Relaxed structures: Fm-3m Pd(110) on F-43m ZnS(110)

2 cells of Pd(110) on 1 of ZnS(110), with [001] along [1-10]; the film is strained by −2.6% and −2.6% in the plane and +3.5% along its normal. The learned potential PET-MAD placed the film on the substrate, for up to three pairs of terminations. DFT then relaxed up to 6 Å on each side of the interface, with the rest of the substrate held and the rest of the film rigid, and the same atoms of each slab alone.

The interface (Pd18S10Zn10), relaxed in r2SCAN+rVV10:
38
Lattice="3.7975 0 0 0 5.3705 0 0 0 44.8" pbc="T T F"
S 3.796 4.121 7.269
Zn 1.896 3.067 7.834
Zn 0.002 5.366 9.209
S 1.9 1.343 9.31
Zn 1.9 2.696 11.217
S 0.001 4.047 11.168
Zn 0 0 13.087
S 1.899 1.343 13.087
Zn 1.899 2.685 14.986
S 0 4.028 14.986
Zn 0 0 16.885
S 1.899 1.343 16.885
Zn 1.899 2.685 18.784
S 0 4.028 18.784
S 1.899 1.33 20.659
Zn 0 5.367 20.691
Zn 1.899 2.729 22.494
S 0.001 4.031 22.59
S 1.901 1.374 24.386
Zn 0.001 5.261 24.58
Pd 1.897 2.66 26.291
Pd 1.898 5.294 26.259
Pd 3.796 1.317 27.69
Pd 3.796 3.999 27.685
Pd 1.898 2.677 29.111
Pd 1.897 5.359 29.099
Pd 3.796 1.337 30.525
Pd 3.796 4.024 30.517
Pd 1.897 2.679 31.942
Pd 1.897 5.364 31.942
Pd 3.796 1.336 33.34
Pd 3.796 4.021 33.34
Pd 1.897 2.68 34.765
Pd 1.897 5.365 34.765
Pd 0 1.335 36.211
Pd 0 4.02 36.211
Pd 1.9 2.676 37.559
Pd 1.9 5.362 37.559

The strained slab of Fm-3m Pd(110) alone (Pd18), relaxed in r2SCAN+rVV10:
18
Lattice="3.7975 0 0 0 5.3705 0 0 0 25.6" pbc="T T F"
Pd 1.898 2.672 7.188
Pd 1.898 5.357 7.188
Pd 3.796 1.329 8.53
Pd 3.796 4.014 8.53
Pd 1.897 2.672 9.967
Pd 1.897 5.357 9.967
Pd 3.796 1.33 11.391
Pd 3.796 4.015 11.391
Pd 1.897 2.673 12.803
Pd 1.897 5.358 12.803
Pd 3.796 1.329 14.202
Pd 3.796 4.015 14.202
Pd 1.897 2.673 15.627
Pd 1.897 5.358 15.627
Pd 3.797 1.328 17.073
Pd 3.797 4.014 17.073
Pd 1.899 2.67 18.421
Pd 1.899 5.355 18.421
